Relaxed structures from a DFT study of In on P's site at the P core of the perfect 60° dislocation in InP (F-43m)

They can include metastable forms and reference structures, such as a clean host or a free molecule. Learned potentials proposed many of the starting structures, and made any amorphous part.

Carriers that the clean core traps (288 In and 288 P atoms, charge +2), relaxed in r2SCAN:
576
Lattice="19.6787 -20.5315 -0.9592 23.5939 20.5315 0.4259 0 0 16.707" pbc="T T T"
P 25.749 -0.472 -0.315
P 23.925 -3.844 -0.029
In 19.042 -2.971 -0.02
In 26.339 -2.988 -0.03
P 21.705 -7.251 0.142
In 24.112 -6.404 0.114
P 16.69 -3.869 0.09
P 31.575 -3.561 0.106
P 21.514 -17.528 0.201
In 23.959 -16.647 0.197
P 24.133 -14.083 0.226
In 26.572 -13.241 0.245
P 26.638 -10.659 0.209
In 21.773 -9.812 0.208
In 29.072 -9.788 0.238
P 29.087 -7.179 0.158
In 16.894 -6.419 0.223
In 31.516 -6.214 0.207
P 11.246 -0.924 0.235
In 16.81 -16.686 0.257
P 16.951 -14.132 0.325
In 19.342 -13.239 0.256
P 19.375 -10.681 0.26
In 12.073 -3.388 0.327
In 14.617 -9.867 0.388
P 14.54 -7.33 0.405
In 34.208 -2.888 0.409
P 12.238 -10.73 0.516
In 9.817 -6.846 0.556
P 9.808 -4.37 0.583
P 42.163 -0.465 0.576
In 37.485 0.432 0.605
P 7.377 -7.399 0.72
P 35.01 -0.413 0.685
P 38.006 2.952 0.757
In 5.325 -2.955 0.866
In 33.447 4.054 0.93
In 35.857 7.283 0.875
P 33.438 6.561 0.987
P 5.908 -0.428 1.092
In 1.34 0.47 1.105
In 8.29 0.505 1.056
P 31.09 3.172 1.063
In 30.989 10.618 1.079
P 9.158 2.928 1.195
In 28.645 7.32 1.164
P 28.592 9.843 1.187
P 11.757 6.28 1.299
P 26.294 6.408 1.302
P 14.203 9.836 1.278
P 21.48 9.812 1.343
In 16.644 10.681 1.337
In 23.878 10.689 1.299
P 23.943 13.246 1.33
P 16.726 13.262 1.333
In 26.333 14.144 1.269
In 11.759 3.658 1.356
In 26.437 3.866 1.363
P 19.108 6.391 1.402
In 14.186 7.227 1.353
In 21.516 7.251 1.378
In 19.175 14.096 1.364
P 19.411 16.658 1.428
P 26.523 16.699 1.36
In 21.87 17.548 1.427
P 16.848 2.961 1.491
P 24.094 2.953 1.485
In 19.265 3.83 1.501
P 14.854 -0.522 1.719
P 29.314 -0.418 1.734
In 17.248 0.418 1.717
In 24.514 0.424 1.739
P 22.145 -0.463 1.764
In 22.658 -2.987 2.035
In 31.423 0.852 2.03
P 20.271 -3.847 2.079
P 27.674 -3.797 2.093
In 30.118 -2.89 2.134
P 25.369 -7.237 2.213
In 20.483 -6.4 2.225
In 27.793 -6.373 2.23
In 15.474 -3.019 2.158
P 10.126 -0.935 2.201
P 17.94 -17.569 2.337
In 20.353 -16.654 2.297
P 20.522 -14.096 2.34
In 22.934 -13.223 2.315
P 22.988 -10.659 2.298
P 30.274 -10.7 2.343
In 25.408 -9.809 2.291
P 18.101 -7.272 2.306
P 32.73 -7.148 2.32
In 15.805 -13.245 2.423
In 18.186 -9.823 2.353
P 15.807 -10.705 2.461
In 13.341 -6.507 2.506
In 35.206 -6.379 2.459
P 13.178 -3.965 2.512
P 35.398 -3.803 2.505
In 11.044 -9.943 2.629
In 8.885 -3.281 2.625
In 37.919 -2.99 2.561
P 10.998 -7.427 2.691
P 38.583 -0.485 2.688
In 41.035 0.431 2.668
In 6.294 -6.442 2.818
In 34.056 0.678 2.815
P 6.452 -3.891 2.889
In 36.951 3.911 2.858
P 37.014 6.438 2.949
P 34.557 3.16 2.998
In 32.254 7.357 3.093
P 2.492 -0.423 3.19
In 29.912 4.037 3.164
P 29.862 6.545 3.24
P 32.21 9.872 3.158
In 4.958 0.479 3.261
P 5.471 3.011 3.251
In 7.959 3.828 3.29
P 8.1 6.402 3.303
In 27.445 10.724 3.289
P 27.491 13.268 3.337
In 10.558 7.224 3.371
In 25.111 7.282 3.395
P 17.865 9.827 3.431
P 25.067 9.833 3.379
In 20.288 10.677 3.433
In 13.005 10.765 3.351
P 20.37 13.24 3.449
In 22.787 14.118 3.43
P 13.144 2.929 3.478
P 27.638 3.008 3.457
P 15.457 6.404 3.458
P 22.731 6.399 3.469
In 17.887 7.257 3.482
P 23.029 16.675 3.505
In 25.449 17.593 3.48
P 20.51 2.972 3.609
In 15.589 3.833 3.551
In 22.894 3.845 3.561
In 13.607 0.413 3.737
P 18.528 -0.449 3.83
In 20.912 0.433 3.82
In 28.07 0.499 3.784
P 25.749 -0.469 3.861
P 23.926 -3.842 4.147
In 19.046 -2.97 4.145
In 26.34 -2.985 4.147
P 11.225 -0.631 4.055
P 16.696 -3.874 4.247
P 21.706 -7.25 4.319
P 29.088 -7.175 4.337
In 24.113 -6.402 4.291
P 31.575 -3.558 4.284
P 21.52 -17.526 4.378
In 16.809 -16.683 4.434
In 23.966 -16.638 4.382
P 24.136 -14.077 4.405
In 19.343 -13.237 4.433
In 26.577 -13.239 4.428
P 19.377 -10.68 4.437
P 26.641 -10.657 4.388
In 21.775 -9.811 4.386
In 29.073 -9.783 4.42
In 16.902 -6.423 4.394
In 31.517 -6.212 4.385
P 16.952 -14.129 4.5
In 14.622 -9.864 4.558
P 14.547 -7.329 4.569
In 11.997 -3.085 4.612
In 34.209 -2.887 4.586
P 12.245 -10.727 4.696
P 42.172 -0.462 4.749
In 9.793 -6.571 4.766
In 37.485 0.433 4.782
P 7.396 -7.318 4.906
P 9.714 -4.045 4.864
P 35.011 -0.413 4.863
P 38.006 2.954 4.933
In 5.479 -2.91 5.019
In 33.446 4.059 5.108
In 35.856 7.287 5.052
P 6.38 -0.45 5.191
P 31.089 3.177 5.241
P 33.438 6.565 5.166
In 1.35 0.467 5.276
In 28.658 7.351 5.341
In 31.012 10.688 5.257
In 9.058 0.406 5.385
P 9.289 2.957 5.356
P 28.617 9.879 5.367
In 26.369 14.164 5.442
In 11.835 3.728 5.542
In 26.444 3.88 5.54
P 11.787 6.331 5.479
P 26.308 6.425 5.479
In 14.211 7.258 5.534
P 21.492 9.824 5.52
P 14.215 9.86 5.456
In 16.655 10.695 5.515
In 23.891 10.702 5.475
P 16.733 13.274 5.51
P 23.973 13.262 5.504
In 19.182 14.103 5.54
P 26.641 16.717 5.517
P 19.119 6.406 5.58
In 21.526 7.264 5.556
P 19.418 16.663 5.603
In 21.878 17.551 5.601
P 16.862 2.982 5.671
P 24.101 2.963 5.662
In 19.277 3.845 5.681
P 14.914 -0.512 5.812
P 22.151 -0.455 5.942
P 29.311 -0.416 5.913
In 17.282 0.441 5.879
In 24.52 0.432 5.916
P 20.271 -3.841 6.25
In 22.657 -2.982 6.209
In 31.421 0.855 6.204
P 27.674 -3.795 6.271
In 15.492 -3.01 6.314
In 30.118 -2.888 6.312
P 25.37 -7.235 6.391
In 20.484 -6.395 6.4
In 27.793 -6.371 6.409
P 17.943 -17.569 6.51
In 20.355 -16.651 6.469
P 20.523 -14.094 6.516
In 22.936 -13.222 6.494
P 22.989 -10.658 6.476
P 30.276 -10.697 6.524
In 18.188 -9.821 6.528
In 25.409 -9.808 6.469
P 18.104 -7.27 6.48
P 32.731 -7.145 6.498
In 15.806 -13.242 6.597
P 15.809 -10.703 6.633
In 35.207 -6.378 6.636
In 13.346 -6.488 6.654
P 13.198 -3.951 6.65
P 35.399 -3.802 6.681
In 37.92 -2.99 6.734
In 11.036 -9.897 6.778
P 10.99 -7.376 6.829
In 41.037 0.431 6.839
P 38.585 -0.486 6.861
In 6.277 -6.437 7.021
In 34.053 0.679 6.99
In 36.951 3.912 7.034
P 6.373 -3.893 7.141
In 8.764 -3.158 7.066
P 37.015 6.439 7.122
P 34.557 3.16 7.173
P 2.591 -0.431 7.302
In 5.112 0.438 7.284
In 29.913 4.045 7.341
In 32.255 7.374 7.266
P 32.212 9.89 7.33
P 5.514 2.991 7.397
P 29.865 6.555 7.417
In 8.004 3.802 7.456
P 8.115 6.386 7.468
In 27.443 10.726 7.469
In 13.006 10.768 7.531
P 27.48 13.267 7.527
P 9.591 -0.747 7.57
P 13.15 2.876 7.643
P 27.64 3.014 7.635
P 15.459 6.397 7.636
P 22.733 6.401 7.647
In 10.566 7.227 7.556
In 25.113 7.284 7.572
P 17.868 9.828 7.607
P 25.067 9.834 7.558
In 20.291 10.679 7.609
P 20.379 13.244 7.622
In 22.798 14.123 7.598
In 25.495 17.595 7.61
In 15.571 3.818 7.732
In 22.895 3.848 7.739
In 17.885 7.256 7.66
P 23.061 16.679 7.663
In 13.619 0.316 7.821
P 20.512 2.976 7.789
P 25.747 -0.464 8.042
P 18.531 -0.442 8.007
In 20.913 0.436 7.999
In 28.069 0.503 7.963
P 23.924 -3.837 8.322
In 19.046 -2.965 8.318
In 26.338 -2.981 8.323
P 16.698 -3.87 8.417
P 21.534 -17.535 8.538
In 23.985 -16.666 8.531
P 21.705 -7.246 8.494
P 29.087 -7.178 8.515
In 24.112 -6.398 8.466
P 31.574 -3.56 8.461
In 16.811 -16.685 8.605
P 24.142 -14.097 8.571
In 26.582 -13.255 8.592
In 19.342 -13.235 8.608
P 19.377 -10.678 8.613
P 26.642 -10.668 8.561
In 21.774 -9.807 8.56
In 29.073 -9.787 8.599
In 16.9 -6.417 8.565
In 31.516 -6.213 8.564
P 16.954 -14.132 8.672
In 14.619 -9.858 8.724
P 14.543 -7.322 8.726
P 11.479 -0.683 8.683
P 12.237 -10.71 8.845
In 12.086 -3.137 8.8
In 34.208 -2.889 8.762
P 42.203 -0.466 8.898
In 9.816 -6.637 8.959
P 35.009 -0.414 9.037
In 37.483 0.43 8.954
P 7.402 -7.335 9.088
P 9.811 -4.144 9.099
P 38.009 2.949 9.104
In 35.853 7.301 9.216
In 5.353 -2.931 9.256
In 33.447 4.061 9.282
P 33.438 6.569 9.337
In 1.4 0.456 9.389
P 31.091 3.175 9.415
In 31.008 10.676 9.437
P 6.08 -0.448 9.47
In 28.655 7.346 9.519
P 28.613 9.872 9.545
In 8.577 0.43 9.576
P 9.226 2.925 9.567
P 14.209 9.844 9.632
In 26.342 14.151 9.629
In 11.802 3.646 9.699
In 26.44 3.878 9.718
P 11.776 6.279 9.65
P 26.305 6.422 9.657
In 14.192 7.235 9.706
In 21.521 7.259 9.733
P 21.485 9.818 9.697
In 16.649 10.687 9.69
In 23.883 10.695 9.653
P 16.732 13.267 9.684
P 23.951 13.252 9.685
In 19.182 14.1 9.712
P 26.548 16.703 9.717
P 16.857 2.973 9.848
P 24.097 2.962 9.841
P 19.114 6.402 9.757
P 19.426 16.661 9.77
In 21.89 17.55 9.753
In 19.267 3.842 9.858
P 14.937 -0.527 9.987
P 22.139 -0.454 10.128
P 29.313 -0.416 10.088
In 17.284 0.431 10.068
In 24.511 0.431 10.097
P 20.269 -3.839 10.426
P 27.672 -3.795 10.447
In 22.655 -2.98 10.386
In 31.424 0.855 10.385
In 15.511 -3.006 10.5
In 30.117 -2.888 10.489
In 20.36 -16.66 10.631
P 22.986 -10.662 10.648
In 25.406 -9.809 10.638
P 25.367 -7.236 10.565
In 20.481 -6.393 10.576
In 27.791 -6.371 10.585
P 17.945 -17.573 10.681
P 20.523 -14.101 10.687
In 22.936 -13.228 10.656
P 30.275 -10.715 10.699
In 18.186 -9.819 10.704
P 18.1 -7.267 10.655
P 32.73 -7.153 10.674
In 15.808 -13.249 10.768
P 15.811 -10.71 10.795
In 13.364 -6.528 10.841
In 35.206 -6.383 10.811
P 13.245 -4.007 10.849
P 35.402 -3.806 10.854
In 37.924 -2.992 10.902
In 11.045 -9.94 10.959
P 11.014 -7.431 11.018
P 38.594 -0.488 11.027
In 41.049 0.427 10.989
In 6.275 -6.454 11.196
In 8.773 -3.187 11.212
In 34.058 0.677 11.167
In 36.953 3.908 11.202
P 6.375 -3.914 11.316
P 34.559 3.159 11.346
P 37.016 6.434 11.282
In 32.253 7.359 11.442
P 2.459 -0.43 11.515
In 4.912 0.472 11.535
In 29.912 4.037 11.516
P 32.212 9.873 11.506
P 5.478 2.998 11.592
In 7.977 3.813 11.643
P 29.862 6.546 11.593
In 27.437 10.717 11.646
P 9.55 -0.755 11.66
P 8.102 6.391 11.654
In 10.564 7.201 11.724
In 25.106 7.277 11.75
P 25.06 9.827 11.735
In 13.003 10.757 11.706
P 27.474 13.258 11.703
P 13.131 2.851 11.813
P 27.638 3.007 11.81
P 15.446 6.381 11.81
P 22.726 6.395 11.825
In 17.872 7.244 11.835
P 17.857 9.816 11.784
In 20.279 10.669 11.786
P 20.36 13.233 11.8
In 22.774 14.112 11.779
P 23.006 16.67 11.849
In 25.42 17.589 11.811
In 15.549 3.801 11.901
In 22.887 3.842 11.917
In 13.558 0.282 11.95
P 20.502 2.971 11.966
In 28.067 0.498 12.138
P 25.746 -0.469 12.217
P 18.508 -0.447 12.21
In 20.894 0.431 12.189
P 23.92 -3.842 12.5
In 19.054 -2.966 12.501
In 26.335 -2.985 12.501
In 24.108 -6.403 12.643
P 16.711 -3.869 12.607
P 31.578 -3.561 12.636
P 21.512 -17.529 12.722
In 23.957 -16.638 12.71
P 24.13 -14.076 12.75
P 26.637 -10.654 12.736
In 21.771 -9.813 12.736
P 21.701 -7.25 12.671
P 29.088 -7.179 12.689
In 16.906 -6.417 12.748
In 31.517 -6.215 12.738
In 16.813 -16.687 12.781
In 19.342 -13.24 12.783
In 26.57 -13.234 12.765
P 19.372 -10.681 12.79
In 29.074 -9.789 12.769
P 11.417 -0.682 12.842
P 16.95 -14.131 12.851
In 14.633 -9.895 12.901
P 14.568 -7.367 12.9
In 12.065 -3.134 12.929
In 34.214 -2.888 12.937
P 12.256 -10.759 13.013
In 9.816 -6.671 13.121
P 42.14 -0.467 13.089
In 37.499 0.431 13.127
P 9.809 -4.178 13.247
P 35.023 -0.414 13.211
P 7.4 -7.358 13.26
P 38.008 2.955 13.281
In 5.327 -2.944 13.408
In 35.861 7.26 13.389
In 33.445 4.049 13.457
P 33.438 6.554 13.512
P 6.013 -0.455 13.643
In 1.304 0.474 13.595
P 31.089 3.164 13.589
In 31.007 10.655 13.612
In 8.52 0.383 13.661
P 9.191 2.884 13.745
In 28.651 7.335 13.695
P 28.608 9.86 13.72
P 11.765 6.25 13.829
P 26.301 6.415 13.833
P 14.202 9.829 13.809
In 23.872 10.686 13.828
In 26.329 14.14 13.801
In 11.763 3.607 13.857
In 26.439 3.871 13.893
P 19.101 6.385 13.933
In 14.18 7.217 13.88
In 21.508 7.247 13.909
P 21.474 9.808 13.873
In 16.641 10.676 13.867
P 23.938 13.243 13.86
P 16.722 13.258 13.863
In 19.169 14.093 13.892
P 26.524 16.693 13.889
In 21.855 17.545 13.946
P 16.83 2.954 14.024
P 24.096 2.956 14.016
In 19.248 3.823 14.035
P 19.4 16.655 13.954
P 14.819 -0.537 14.226
P 22.141 -0.462 14.304
P 29.313 -0.421 14.263
In 17.207 0.406 14.256
In 24.512 0.426 14.273
P 20.267 -3.844 14.613
P 27.673 -3.799 14.622
In 22.654 -2.987 14.568
In 31.429 0.842 14.551
P 25.367 -7.236 14.742
In 15.52 -2.997 14.683
In 30.118 -2.892 14.663
In 20.353 -16.657 14.82
In 22.933 -13.224 14.843
P 22.985 -10.66 14.827
In 25.405 -9.809 14.819
P 18.098 -7.269 14.841
In 20.48 -6.398 14.757
In 27.791 -6.374 14.759
P 17.94 -17.571 14.865
P 20.521 -14.099 14.868
P 30.273 -10.713 14.873
In 18.183 -9.822 14.884
P 32.728 -7.154 14.85
P 13.269 -4.057 14.944
In 15.806 -13.248 14.954
P 15.805 -10.707 14.995
In 13.374 -6.58 14.997
In 35.203 -6.383 14.989
P 35.396 -3.806 15.035
In 11.055 -10.004 15.116
In 37.917 -2.991 15.091
P 11.032 -7.502 15.154
P 38.583 -0.487 15.217
In 41.035 0.43 15.197
In 8.716 -3.291 15.337
In 34.062 0.675 15.338
In 6.258 -6.492 15.362
In 36.953 3.909 15.386
P 6.319 -3.953 15.472
P 34.558 3.158 15.525
P 37.013 6.436 15.476
In 32.249 7.341 15.617
P 2.411 -0.426 15.689
In 4.841 0.497 15.681
In 29.911 4.025 15.691
P 32.21 9.853 15.681
P 9.346 -0.829 15.822
P 5.455 3.01 15.763
In 7.948 3.839 15.793
P 8.091 6.408 15.821
P 29.858 6.533 15.768
In 27.427 10.702 15.819
In 10.556 7.205 15.889
In 25.101 7.269 15.924
P 25.05 9.818 15.909
In 13.001 10.757 15.88
P 27.455 13.24 15.876
P 13.087 2.843 16.018
P 27.636 3.002 15.986
P 15.433 6.366 15.989
P 22.722 6.388 15.999
In 17.865 7.233 16.012
P 17.852 9.807 15.961
In 20.275 10.663 15.963
P 20.356 13.228 15.978
In 22.771 14.109 15.957
P 22.999 16.667 16.029
In 25.411 17.586 15.988
P 20.501 2.964 16.138
In 15.542 3.786 16.084
In 22.886 3.836 16.091
In 13.588 0.33 16.295
In 28.07 0.494 16.314
P 18.503 -0.455 16.37
In 20.892 0.425 16.357
